Relaxed structures from a DFT study of the Au vacancy on Al/Au-terminated P21/m AuAl(10-1)

They can include metastable forms and reference structures, such as a clean host or a free molecule. Learned potentials proposed many of the starting structures, and made any amorphous part.

A slab (Al36Au39), relaxed in r2SCAN with the first 32 atoms held:
75
Lattice="6.8401 -8.79 0 6.8401 8.79 0 0 0 25" pbc="T T F"
Al 5.985 -4.92 6.5
Al 9.405 -4.92 6.5
Al 5.985 3.87 6.5
Al 9.405 3.87 6.5
Au 5.985 -7.494 6.945
Au 4.275 -3.016 6.887
Au 7.695 -3.016 6.887
Au 11.115 -3.016 6.887
Au 2.565 1.296 6.945
Au 5.985 1.296 6.945
Au 9.405 1.296 6.945
Au 7.695 5.774 6.887
Au 7.695 -5.652 8.509
Au 4.275 3.138 8.509
Au 7.695 3.138 8.509
Au 11.115 3.138 8.509
Au 2.565 -1.34 8.568
Au 5.985 -1.34 8.568
Au 9.405 -1.34 8.568
Au 5.985 7.45 8.568
Al 0.855 0.564 8.954
Al 4.275 0.564 8.954
Al 7.695 0.564 8.954
Al 11.115 0.564 8.954
Al 4.275 -3.246 9.551
Al 7.695 -3.246 9.551
Al 11.115 -3.246 9.551
Al 7.695 5.544 9.551
Al 5.985 -5.518 10.473
Al 2.565 3.272 10.473
Al 5.985 3.272 10.473
Al 9.405 3.272 10.473
Al 2.537 -0.557 11.058
Al 5.993 -0.578 11.094
Al 9.398 -0.578 11.095
Al 12.854 -0.557 11.058
Au 7.695 -7.408 11.404
Au 4.269 1.359 11.404
Au 11.121 1.359 11.404
Au 2.559 -3.13 11.492
Au 6.001 -3.125 11.529
Au 9.389 -3.125 11.529
Au 7.696 1.303 11.476
Au 5.992 5.66 11.493
Au 5.996 -5.72 13.107
Au 4.2 -1.257 13.06
Au 11.191 -1.258 13.06
Au 5.952 3.025 13.119
Au 9.439 3.025 13.117
Au 2.554 3.071 13.106
Au 7.695 7.502 13.132
Au 7.694 -1.315 13.296
Al 4.277 -3.851 13.512
Al 4.273 4.939 13.512
Al 7.696 4.87 13.461
Al 7.694 -3.823 13.649
Al 7.695 -7.664 14.045
Al 4.238 1.147 14.086
Al 11.151 1.146 14.087
Al 7.698 1.157 14.161
Al 5.84 -1.184 15.152
Al 9.548 -1.185 15.15
Al 2.61 -1.158 15.252
Al 5.942 7.629 15.252
Al 5.987 3.8 15.738
Al 9.407 3.794 15.738
Al 6.239 -4.861 15.768
Al 9.147 -4.86 15.768
Au 7.7 5.73 15.832
Au 6.032 -7.431 15.906
Au 4.355 -3.121 15.926
Au 11.032 -3.122 15.926
Au 2.518 1.361 15.906
Au 5.938 1.267 15.954
Au 9.454 1.263 15.957

A slab (Al36Au39), relaxed in r2SCAN with the first 32 atoms held:
75
Lattice="6.8401 -8.79 0 6.8401 8.79 0 0 0 25" pbc="T T F"
Al 5.985 -4.92 6.5
Al 9.405 -4.92 6.5
Al 5.985 3.87 6.5
Al 9.405 3.87 6.5
Au 5.985 -7.494 6.945
Au 4.275 -3.016 6.887
Au 7.695 -3.016 6.887
Au 11.115 -3.016 6.887
Au 2.565 1.296 6.945
Au 5.985 1.296 6.945
Au 9.405 1.296 6.945
Au 7.695 5.774 6.887
Au 7.695 -5.652 8.509
Au 4.275 3.138 8.509
Au 7.695 3.138 8.509
Au 11.115 3.138 8.509
Au 2.565 -1.34 8.568
Au 5.985 -1.34 8.568
Au 9.405 -1.34 8.568
Au 5.985 7.45 8.568
Al 0.855 0.564 8.954
Al 4.275 0.564 8.954
Al 7.695 0.564 8.954
Al 11.115 0.564 8.954
Al 4.275 -3.246 9.551
Al 7.695 -3.246 9.551
Al 11.115 -3.246 9.551
Al 7.695 5.544 9.551
Al 5.985 -5.518 10.473
Al 2.565 3.272 10.473
Al 5.985 3.272 10.473
Al 9.405 3.272 10.473
Al 12.827 -0.556 11.046
Al 5.986 -0.585 11.097
Al 2.549 -0.51 11.071
Al 9.419 -0.508 11.07
Au 4.288 1.36 11.411
Au 7.682 1.362 11.41
Au 7.658 -7.405 11.479
Au 5.985 -3.159 11.532
Au 2.571 -3.091 11.453
Au 9.399 -3.09 11.452
Au 11.154 1.384 11.477
Au 5.986 5.651 11.491
Au 11.111 -1.281 13.025
Au 7.699 7.505 13.028
Au 4.249 -1.258 13.112
Au 7.721 -1.259 13.113
Au 2.601 3.037 13.115
Au 5.983 3.044 13.108
Au 9.375 3.036 13.114
Au 5.984 -5.716 13.291
Al 4.18 -3.853 13.442
Al 7.791 -3.857 13.441
Al 4.273 4.929 13.477
Al 7.698 4.924 13.477
Al 4.314 1.139 14.092
Al 7.659 1.139 14.086
Al 7.444 -7.696 14.216
Al 11.362 1.097 14.218
Al 12.823 -1.082 15.125
Al 5.985 -1.236 15.222
Al 2.389 -1.083 15.188
Al 9.585 -1.082 15.188
Al 5.987 -4.561 15.624
Al 5.985 3.75 15.733
Al 9.567 -4.957 15.789
Au 4.029 -2.992 15.842
Au 7.943 -2.99 15.839
Au 2.518 1.354 15.831
Au 9.447 1.354 15.834
Al 9.243 3.833 15.791
Au 11.224 -3.02 15.874
Au 7.586 5.771 15.872
Au 5.99 1.227 15.962

A slab (Al36Au39), relaxed in r2SCAN with the first 32 atoms held:
75
Lattice="6.8401 -8.79 0 6.8401 8.79 0 0 0 25" pbc="T T F"
Al 5.985 -4.92 6.5
Al 9.405 -4.92 6.5
Al 5.985 3.87 6.5
Al 9.405 3.87 6.5
Au 5.985 -7.494 6.945
Au 4.275 -3.016 6.887
Au 7.695 -3.016 6.887
Au 11.115 -3.016 6.887
Au 2.565 1.296 6.945
Au 5.985 1.296 6.945
Au 9.405 1.296 6.945
Au 7.695 5.774 6.887
Au 7.695 -5.652 8.509
Au 4.275 3.138 8.509
Au 7.695 3.138 8.509
Au 11.115 3.138 8.509
Au 2.565 -1.34 8.568
Au 5.985 -1.34 8.568
Au 9.405 -1.34 8.568
Au 5.985 7.45 8.568
Al 0.855 0.564 8.954
Al 4.275 0.564 8.954
Al 7.695 0.564 8.954
Al 11.115 0.564 8.954
Al 4.275 -3.246 9.551
Al 7.695 -3.246 9.551
Al 11.115 -3.246 9.551
Al 7.695 5.544 9.551
Al 5.985 -5.518 10.473
Al 2.565 3.272 10.473
Al 5.985 3.272 10.473
Al 9.405 3.272 10.473
Al 2.564 -0.556 11.047
Al 9.405 -0.584 11.097
Al 5.97 -0.509 11.071
Al 12.841 -0.51 11.07
Au 7.708 1.361 11.41
Au 11.103 1.361 11.41
Au 7.733 -7.405 11.478
Au 9.405 -3.159 11.532
Au 2.565 -3.139 11.491
Au 5.991 -3.09 11.452
Au 4.237 1.385 11.477
Au 5.979 5.699 11.453
Au 4.279 -1.283 13.026
Au 7.691 7.506 13.027
Au 5.952 -5.753 13.115
Au 7.669 -1.258 13.113
Au 11.142 -1.258 13.112
Au 6.016 3.036 13.115
Au 9.406 3.043 13.108
Au 2.565 3.073 13.292
Al 7.601 -3.855 13.441
Al 4.37 4.936 13.442
Al 4.277 -3.863 13.478
Al 7.693 4.925 13.476
Al 7.731 1.14 14.089
Al 11.08 1.139 14.089
Al 1.105 1.095 14.217
Al 4.026 1.095 14.217
Al 2.566 -1.083 15.125
Al 9.407 -1.237 15.222
Al 5.806 -1.084 15.188
Al 6.161 7.707 15.188
Al 9.405 -4.562 15.624
Al 9.405 3.75 15.733
Au 6.031 -7.436 15.833
Al 5.824 -4.957 15.789
Au 7.449 -2.99 15.84
Au 5.94 1.353 15.834
Al 6.147 3.832 15.788
Au 4.522 5.798 15.843
Au 4.166 -3.02 15.874
Au 7.803 5.771 15.872
Au 9.406 1.227 15.961

A slab (Al36Au39), relaxed in r2SCAN with the first 32 atoms held:
75
Lattice="6.8401 -8.79 0 6.8401 8.79 0 0 0 25" pbc="T T F"
Al 5.985 -4.92 6.5
Al 9.405 -4.92 6.5
Al 5.985 3.87 6.5
Al 9.405 3.87 6.5
Au 5.985 -7.494 6.945
Au 4.275 -3.016 6.887
Au 7.695 -3.016 6.887
Au 11.115 -3.016 6.887
Au 2.565 1.296 6.945
Au 5.985 1.296 6.945
Au 9.405 1.296 6.945
Au 7.695 5.774 6.887
Au 7.695 -5.652 8.509
Au 4.275 3.138 8.509
Au 7.695 3.138 8.509
Au 11.115 3.138 8.509
Au 2.565 -1.34 8.568
Au 5.985 -1.34 8.568
Au 9.405 -1.34 8.568
Au 5.985 7.45 8.568
Al 0.855 0.564 8.954
Al 4.275 0.564 8.954
Al 7.695 0.564 8.954
Al 11.115 0.564 8.954
Al 4.275 -3.246 9.551
Al 7.695 -3.246 9.551
Al 11.115 -3.246 9.551
Al 7.695 5.544 9.551
Al 5.985 -5.518 10.473
Al 2.565 3.272 10.473
Al 5.985 3.272 10.473
Al 9.405 3.272 10.473
Al 5.961 -0.507 11.029
Al 2.575 -0.601 11.132
Al 9.402 -0.543 11.053
Al 12.836 -0.542 11.061
Au 5.97 -3.102 11.438
Au 4.262 1.401 11.398
Au 7.705 1.379 11.441
Au 11.134 1.383 11.447
Au 7.729 -7.503 11.486
Au 9.395 -3.126 11.479
Au 6.01 5.668 11.487
Au 2.539 -3.147 11.565
Au 7.571 -1.251 13.003
Au 11.109 -1.308 12.977
Au 6.156 -5.697 13.082
Au 4.359 -1.26 13.104
Au 2.567 3.036 13.134
Au 6.069 3.084 13.138
Au 9.413 3.079 13.158
Au 7.546 7.553 13.264
Al 4.377 -3.874 13.423
Al 7.777 -3.786 13.488
Al 4.302 4.898 13.5
Al 7.706 5.013 13.587
Al 4.275 1.154 14.019
Al 10.618 1.018 14.098
Al 7.819 1.122 14.172
Al 7.619 -7.637 14.321
Al 2.568 -1.234 15.121
Al 9.327 -1.074 15.068
Al 12.515 -0.958 15.192
Al 6.161 -1.109 15.292
Al 6.258 -4.815 15.7
Al 10.381 3.345 15.705
Al 9.549 -5.063 15.766
Au 4.397 -2.955 15.81
Au 5.966 1.437 15.842
Au 12.379 1.565 15.76
Al 6.104 4.021 15.816
Au 7.977 -3.02 15.925
Au 11.088 -2.976 15.863
Au 2.697 1.2 15.957
Au 8.445 5.078 15.972

A slab (Al36Au39), relaxed in r2SCAN with the first 32 atoms held:
75
Lattice="6.8401 -8.79 0 6.8401 8.79 0 0 0 25" pbc="T T F"
Al 5.985 -4.92 6.5
Al 9.405 -4.92 6.5
Al 5.985 3.87 6.5
Al 9.405 3.87 6.5
Au 5.985 -7.494 6.945
Au 4.275 -3.016 6.887
Au 7.695 -3.016 6.887
Au 11.115 -3.016 6.887
Au 2.565 1.296 6.945
Au 5.985 1.296 6.945
Au 9.405 1.296 6.945
Au 7.695 5.774 6.887
Au 7.695 -5.652 8.509
Au 4.275 3.138 8.509
Au 7.695 3.138 8.509
Au 11.115 3.138 8.509
Au 2.565 -1.34 8.568
Au 5.985 -1.34 8.568
Au 9.405 -1.34 8.568
Au 5.985 7.45 8.568
Al 0.855 0.564 8.954
Al 4.275 0.564 8.954
Al 7.695 0.564 8.954
Al 11.115 0.564 8.954
Al 4.275 -3.246 9.551
Al 7.695 -3.246 9.551
Al 11.115 -3.246 9.551
Al 7.695 5.544 9.551
Al 5.985 -5.518 10.473
Al 2.565 3.272 10.473
Al 5.985 3.272 10.473
Al 9.405 3.272 10.473
Al 9.381 -0.507 11.029
Al 5.995 -0.601 11.132
Al 2.576 -0.542 11.062
Al 12.822 -0.543 11.052
Au 7.714 -7.407 11.448
Au 9.391 -3.102 11.438
Au 7.682 1.401 11.398
Au 11.124 1.379 11.441
Au 2.59 -3.122 11.488
Au 4.309 1.286 11.486
Au 5.975 5.664 11.479
Au 5.959 -3.147 11.566
Au 10.992 -1.25 13.003
Au 7.687 7.482 12.977
Au 7.779 -1.261 13.103
Au 5.986 3.036 13.134
Au 2.738 3.093 13.082
Au 9.489 3.085 13.138
Au 5.992 -5.711 13.158
Au 4.128 -1.237 13.265
Al 7.798 -3.876 13.423
Al 7.721 4.898 13.501
Al 4.357 5.006 13.489
Al 4.286 -3.776 13.587
Al 7.695 1.153 14.018
Al 7.197 -7.771 14.1
Al 11.239 1.123 14.172
Al 4.2 1.153 14.322
Al 5.992 -1.231 15.123
Al 12.748 -1.074 15.067
Al 2.256 -0.957 15.19
Al 9.578 -1.104 15.292
Al 6.964 -5.444 15.704
Al 9.68 -4.818 15.701
Au 7.822 -2.954 15.81
Au 9.385 1.442 15.841
Au 2.12 1.564 15.76
Al 6.126 3.731 15.765
Al 9.525 4.024 15.82
Au 4.552 5.775 15.925
Au 7.669 5.814 15.864
Au 5.028 -3.709 15.972
Au 6.119 1.204 15.958

A slab (Al36Au39), relaxed in r2SCAN with the first 32 atoms held:
75
Lattice="6.8401 -8.79 0 6.8401 8.79 0 0 0 25" pbc="T T F"
Al 5.985 -4.92 6.5
Al 9.405 -4.92 6.5
Al 5.985 3.87 6.5
Al 9.405 3.87 6.5
Au 5.985 -7.494 6.945
Au 4.275 -3.016 6.887
Au 7.695 -3.016 6.887
Au 11.115 -3.016 6.887
Au 2.565 1.296 6.945
Au 5.985 1.296 6.945
Au 9.405 1.296 6.945
Au 7.695 5.774 6.887
Au 7.695 -5.652 8.509
Au 4.275 3.138 8.509
Au 7.695 3.138 8.509
Au 11.115 3.138 8.509
Au 2.565 -1.34 8.568
Au 5.985 -1.34 8.568
Au 9.405 -1.34 8.568
Au 5.985 7.45 8.568
Al 0.855 0.564 8.954
Al 4.275 0.564 8.954
Al 7.695 0.564 8.954
Al 11.115 0.564 8.954
Al 4.275 -3.246 9.551
Al 7.695 -3.246 9.551
Al 11.115 -3.246 9.551
Al 7.695 5.544 9.551
Al 5.985 -5.518 10.473
Al 2.565 3.272 10.473
Al 5.985 3.272 10.473
Al 9.405 3.272 10.473
Al 12.801 -0.507 11.029
Al 9.415 -0.601 11.132
Al 2.562 -0.543 11.052
Al 5.996 -0.543 11.062
Au 7.705 -7.411 11.441
Au 4.294 1.383 11.448
Au 11.102 1.4 11.398
Au 5.97 5.688 11.438
Au 2.555 -3.126 11.479
Au 6.01 -3.122 11.488
Au 7.728 1.287 11.486
Au 9.379 -3.147 11.565
Au 4.268 -1.308 12.978
Au 7.572 7.539 13.003
Au 6.068 -5.706 13.137
Au 11.198 -1.26 13.104
Au 9.406 3.035 13.133
Au 6.155 3.092 13.081
Au 2.573 3.079 13.159
Au 7.548 -1.238 13.264
Al 4.377 4.916 13.424
Al 4.301 -3.892 13.5
Al 7.776 5.004 13.487
Al 7.705 -3.778 13.588
Al 11.115 1.154 14.02
Al 3.778 1.019 14.1
Al 0.979 1.123 14.171
Al 7.619 1.153 14.32
Al 9.412 -1.233 15.123
Al 2.486 -1.074 15.067
Al 5.676 -0.959 15.191
Al 6.159 7.685 15.291
Al 3.542 3.345 15.705
Al 6.258 3.972 15.698
Au 5.966 -7.35 15.841
Al 6.103 -4.767 15.819
Au 11.241 -2.955 15.812
Au 5.54 1.563 15.76
Al 9.545 3.729 15.764
Au 4.247 -2.975 15.863
Au 7.972 5.772 15.924
Au 8.447 -3.711 15.972
Au 9.536 1.202 15.958

A slab (Al36Au39), relaxed in r2SCAN with the first 32 atoms held:
75
Lattice="6.8401 -8.79 0 6.8401 8.79 0 0 0 25" pbc="T T F"
Al 5.985 -4.92 6.5
Al 9.405 -4.92 6.5
Al 5.985 3.87 6.5
Al 9.405 3.87 6.5
Au 5.985 -7.494 6.945
Au 4.275 -3.016 6.887
Au 7.695 -3.016 6.887
Au 11.115 -3.016 6.887
Au 2.565 1.296 6.945
Au 5.985 1.296 6.945
Au 9.405 1.296 6.945
Au 7.695 5.774 6.887
Au 7.695 -5.652 8.509
Au 4.275 3.138 8.509
Au 7.695 3.138 8.509
Au 11.115 3.138 8.509
Au 2.565 -1.34 8.568
Au 5.985 -1.34 8.568
Au 9.405 -1.34 8.568
Au 5.985 7.45 8.568
Al 0.855 0.564 8.954
Al 4.275 0.564 8.954
Al 7.695 0.564 8.954
Al 11.115 0.564 8.954
Al 4.275 -3.246 9.551
Al 7.695 -3.246 9.551
Al 11.115 -3.246 9.551
Al 7.695 5.544 9.551
Al 5.985 -5.518 10.473
Al 2.565 3.272 10.473
Al 5.985 3.272 10.473
Al 9.405 3.272 10.473
Al 12.81 -0.501 11.011
Al 6.047 -0.593 11.086
Al 9.383 -0.635 11.12
Al 2.552 -0.513 11.055
Au 4.335 1.37 11.413
Au 11.064 1.396 11.359
Au 5.982 5.674 11.435
Au 7.68 -7.394 11.471
Au 2.543 -3.101 11.458
Au 6.062 -3.139 11.536
Au 9.335 -3.153 11.596
Au 7.729 1.232 11.55
Au 4.28 -1.278 12.948
Au 11.221 -1.271 13.013
Au 7.575 7.556 13
Au 5.949 -5.662 13.099
Au 9.407 3.049 13.111
Au 2.61 3.108 13.085
Au 6.103 3.07 13.089
Al 7.74 4.986 13.44
Al 4.242 -3.808 13.488
Au 7.609 -1.373 13.49
Al 4.352 4.937 13.466
Al 7.702 -3.872 13.828
Al 3.825 1.064 14.047
Al 11.219 1.132 13.95
Al 1.01 1.207 14.21
Al 7.653 1.133 14.352
Al 2.45 -0.966 15.047
Al 9.634 -1.128 15.119
Al 5.633 -0.979 15.204
Al 6.068 7.727 15.23
Al 9.318 3.83 15.721
Al 6.275 3.933 15.701
Au 11.264 -2.973 15.84
Au 5.543 1.531 15.77
Au 7.822 5.902 15.846
Au 5.934 -7.43 15.905
Au 7.931 -5.407 15.873
Al 5.401 -4.932 15.926
Au 4.036 -2.841 15.868
Au 9.659 1.33 15.883
Al 3.592 3.355 15.864

A slab (Al36Au39), relaxed in r2SCAN with the first 32 atoms held:
75
Lattice="6.8401 -8.79 0 6.8401 8.79 0 0 0 25" pbc="T T F"
Al 5.985 -4.92 6.5
Al 9.405 -4.92 6.5
Al 5.985 3.87 6.5
Al 9.405 3.87 6.5
Au 5.985 -7.494 6.945
Au 4.275 -3.016 6.887
Au 7.695 -3.016 6.887
Au 11.115 -3.016 6.887
Au 2.565 1.296 6.945
Au 5.985 1.296 6.945
Au 9.405 1.296 6.945
Au 7.695 5.774 6.887
Au 7.695 -5.652 8.509
Au 4.275 3.138 8.509
Au 7.695 3.138 8.509
Au 11.115 3.138 8.509
Au 2.565 -1.34 8.568
Au 5.985 -1.34 8.568
Au 9.405 -1.34 8.568
Au 5.985 7.45 8.568
Al 0.855 0.564 8.954
Al 4.275 0.564 8.954
Al 7.695 0.564 8.954
Al 11.115 0.564 8.954
Al 4.275 -3.246 9.551
Al 7.695 -3.246 9.551
Al 11.115 -3.246 9.551
Al 7.695 5.544 9.551
Al 5.985 -5.518 10.473
Al 2.565 3.272 10.473
Al 5.985 3.272 10.473
Al 9.405 3.272 10.473
Al 6 -0.501 11.011
Al 9.428 -0.635 11.119
Al 12.761 -0.593 11.085
Al 2.579 -0.513 11.056
Au 7.635 -7.42 11.413
Au 5.988 -3.116 11.435
Au 7.747 1.396 11.358
Au 2.587 -3.1 11.458
Au 4.291 1.395 11.472
Au 5.907 5.651 11.535
Au 9.476 -3.154 11.596
Au 11.08 1.232 11.552
Au 7.688 7.513 12.945
Au 7.591 -1.273 13.012
Au 4.397 -1.235 13.001
Au 5.868 -5.722 13.09
Au 2.523 3.108 13.085
Au 6.022 3.13 13.099
Au 9.402 3.051 13.111
Al 4.231 -3.805 13.44
Al 7.618 -3.855 13.465
Au 11.203 -1.371 13.491
Al 7.728 4.985 13.489
Al 4.27 4.92 13.829
Al 7.588 1.13 13.948
Al 1.307 1.065 14.044
Al 4.122 1.204 14.212
Al 11.156 1.134 14.355
Al 2.678 -0.967 15.045
Al 9.178 -1.128 15.12
Al 5.907 -1.069 15.231
Al 6.341 7.81 15.207
Al 5.7 -4.856 15.702
Al 9.497 3.829 15.722
Au 6.43 -7.258 15.767
Au 7.553 -2.976 15.839
Au 4.148 -2.888 15.845
Al 8.385 -5.437 15.861
Au 9.146 1.331 15.882
Au 6.037 1.351 15.908
Au 4.049 3.382 15.872
Al 6.582 3.846 15.925
Au 7.936 5.947 15.872

A slab (Al36Au39), relaxed in r2SCAN with the first 32 atoms held:
75
Lattice="6.8401 -8.79 0 6.8401 8.79 0 0 0 25" pbc="T T F"
Al 5.985 -4.92 6.5
Al 9.405 -4.92 6.5
Al 5.985 3.87 6.5
Al 9.405 3.87 6.5
Au 5.985 -7.494 6.945
Au 4.275 -3.016 6.887
Au 7.695 -3.016 6.887
Au 11.115 -3.016 6.887
Au 2.565 1.296 6.945
Au 5.985 1.296 6.945
Au 9.405 1.296 6.945
Au 7.695 5.774 6.887
Au 7.695 -5.652 8.509
Au 4.275 3.138 8.509
Au 7.695 3.138 8.509
Au 11.115 3.138 8.509
Au 2.565 -1.34 8.568
Au 5.985 -1.34 8.568
Au 9.405 -1.34 8.568
Au 5.985 7.45 8.568
Al 0.855 0.564 8.954
Al 4.275 0.564 8.954
Al 7.695 0.564 8.954
Al 11.115 0.564 8.954
Al 4.275 -3.246 9.551
Al 7.695 -3.246 9.551
Al 11.115 -3.246 9.551
Al 7.695 5.544 9.551
Al 5.985 -5.518 10.473
Al 2.565 3.272 10.473
Al 5.985 3.272 10.473
Al 9.405 3.272 10.473
Al 6.009 -0.507 11.03
Al 9.395 -0.601 11.132
Al 2.568 -0.543 11.052
Al 12.815 -0.542 11.062
Au 7.677 -7.407 11.448
Au 6 -3.102 11.438
Au 4.266 1.379 11.441
Au 7.708 1.401 11.398
Au 2.575 -3.126 11.479
Au 11.082 1.287 11.486
Au 5.961 5.668 11.488
Au 9.431 -3.147 11.565
Au 4.398 -1.251 13.004
Au 7.703 7.484 12.978
Au 5.814 -5.697 13.081
Au 7.611 -1.26 13.103
Au 9.404 3.035 13.133
Au 5.9 3.085 13.138
Au 2.558 3.079 13.158
Au 11.264 -1.238 13.263
Al 7.594 -3.874 13.423
Al 4.192 -3.785 13.488
Al 7.669 4.898 13.5
Al 4.264 5.014 13.588
Al 7.693 1.154 14.02
Al 1.352 1.02 14.101
Al 4.152 1.123 14.171
Al 11.192 1.152 14.32
Al 9.4 -1.232 15.122
Al 2.645 -1.074 15.068
Al 6.295 7.833 15.191
Al 5.809 -1.107 15.293
Al 8.43 -5.443 15.705
Al 5.715 -4.814 15.698
Au 6.43 -7.224 15.761
Au 7.573 -2.953 15.81
Au 6.003 1.439 15.843
Al 9.262 3.728 15.766
Al 5.866 4.022 15.818
Au 3.995 -3.02 15.925
Au 7.722 5.815 15.862
Au 10.364 -3.708 15.974
Au 9.273 1.203 15.956

A slab (Al36Au39), relaxed in r2SCAN with the first 32 atoms held:
75
Lattice="6.8401 -8.79 0 6.8401 8.79 0 0 0 25" pbc="T T F"
Al 5.985 -4.92 6.5
Al 9.405 -4.92 6.5
Al 5.985 3.87 6.5
Al 9.405 3.87 6.5
Au 5.985 -7.494 6.945
Au 4.275 -3.016 6.887
Au 7.695 -3.016 6.887
Au 11.115 -3.016 6.887
Au 2.565 1.296 6.945
Au 5.985 1.296 6.945
Au 9.405 1.296 6.945
Au 7.695 5.774 6.887
Au 7.695 -5.652 8.509
Au 4.275 3.138 8.509
Au 7.695 3.138 8.509
Au 11.115 3.138 8.509
Au 2.565 -1.34 8.568
Au 5.985 -1.34 8.568
Au 9.405 -1.34 8.568
Au 5.985 7.45 8.568
Al 0.855 0.564 8.954
Al 4.275 0.564 8.954
Al 7.695 0.564 8.954
Al 11.115 0.564 8.954
Al 4.275 -3.246 9.551
Al 7.695 -3.246 9.551
Al 11.115 -3.246 9.551
Al 7.695 5.544 9.551
Al 5.985 -5.518 10.473
Al 2.565 3.272 10.473
Al 5.985 3.272 10.473
Al 9.405 3.272 10.473
Al 2.554 -0.518 11.028
Al 5.986 -0.539 11.035
Al 9.42 -0.617 11.143
Al 12.816 -0.611 11.09
Au 7.664 -7.376 11.348
Au 4.303 1.392 11.38
Au 2.592 -3.119 11.465
Au 5.964 -3.111 11.486
Au 7.722 1.332 11.457
Au 11.133 1.256 11.477
Au 5.956 5.629 11.523
Au 9.443 -3.132 11.57
Au 4.216 -1.22 13.031
Au 2.633 3.107 13.048
Au 7.745 7.494 13.003
Au 5.972 -5.721 13.115
Au 9.51 2.961 13.119
Au 5.853 3.142 13.145
Au 7.499 -1.231 13.174
Au 11.225 -1.418 13.337
Al 7.767 4.852 13.396
Al 4.274 -3.843 13.5
Al 7.696 -3.798 13.492
Al 7.722 -7.654 13.906
Al 4.18 1.175 14.042
Al 7.585 1.211 14.13
Al 4.135 4.976 14.132
Al 11.169 1.052 14.205
Al 9.239 -1.465 15.088
Al 5.75 -1.102 15.192
Al 2.627 -0.984 15.218
Al 6.293 7.645 15.176
Al 6.226 -4.762 15.741
Au 8.816 -4.024 15.748
Al 9.512 3.621 15.712
Al 6.444 3.865 15.696
Au 8.015 5.798 15.807
Au 6.186 -7.384 15.867
Au 4.248 -3.083 15.888
Au 9.338 1.025 15.917
Au 2.401 1.519 15.859
Au 5.824 1.374 15.966
Al 4.001 3.362 16.456

A slab (Al36Au39), relaxed in r2SCAN with the first 32 atoms held:
75
Lattice="6.8401 -8.79 0 6.8401 8.79 0 0 0 25" pbc="T T F"
Al 5.985 -4.92 6.5
Al 9.405 -4.92 6.5
Al 5.985 3.87 6.5
Al 9.405 3.87 6.5
Au 5.985 -7.494 6.945
Au 4.275 -3.016 6.887
Au 7.695 -3.016 6.887
Au 11.115 -3.016 6.887
Au 2.565 1.296 6.945
Au 5.985 1.296 6.945
Au 9.405 1.296 6.945
Au 7.695 5.774 6.887
Au 7.695 -5.652 8.509
Au 4.275 3.138 8.509
Au 7.695 3.138 8.509
Au 11.115 3.138 8.509
Au 2.565 -1.34 8.568
Au 5.985 -1.34 8.568
Au 9.405 -1.34 8.568
Au 5.985 7.45 8.568
Al 0.855 0.564 8.954
Al 4.275 0.564 8.954
Al 7.695 0.564 8.954
Al 11.115 0.564 8.954
Al 4.275 -3.246 9.551
Al 7.695 -3.246 9.551
Al 11.115 -3.246 9.551
Al 7.695 5.544 9.551
Al 5.985 -5.518 10.473
Al 2.565 3.272 10.473
Al 5.985 3.272 10.473
Al 9.405 3.272 10.473
Al 2.555 -0.496 11.006
Al 5.96 -0.563 11.054
Al 9.448 -0.552 11.092
Al 12.801 -0.615 11.094
Au 7.632 -7.42 11.384
Au 4.296 1.406 11.407
Au 7.677 1.37 11.429
Au 2.541 -3.12 11.454
Au 5.985 -3.133 11.492
Au 9.449 -3.124 11.517
Au 11.153 1.312 11.504
Au 5.965 5.625 11.567
Au 4.131 -1.271 13.002
Au 7.706 -1.302 12.973
Au 0.956 -1.225 13.02
Au 2.524 3.09 13.024
Au 6.096 -5.673 13.128
Au 9.417 3.059 13.087
Au 6.005 3.126 13.22
Au 11.193 -1.262 13.318
Al 4.294 -3.869 13.44
Al 7.74 4.987 13.526
Al 4.263 4.996 13.627
Al 7.793 -3.795 13.701
Al 4.523 1.135 14.023
Al 7.679 -7.614 14.065
Al 7.337 1.034 14.081
Al 11.078 1.198 14.227
Al 5.848 -0.985 14.974
Al 9.216 -1.144 15.154
Al 2.586 -0.927 15.249
Al 6.285 7.591 15.17
Al 5.867 -5.021 15.746
Au 9.721 -3.721 15.713
Au 2.752 1.598 15.681
Al 9.82 3.794 15.706
Au 4.293 -2.843 15.837
Au 9.067 1.365 15.813
Al 7.206 3.293 15.937
Au 8.019 5.791 15.886
Au 6.045 -7.546 15.969
Au 7.189 -2.839 16.019
Al 4.647 3.311 15.974
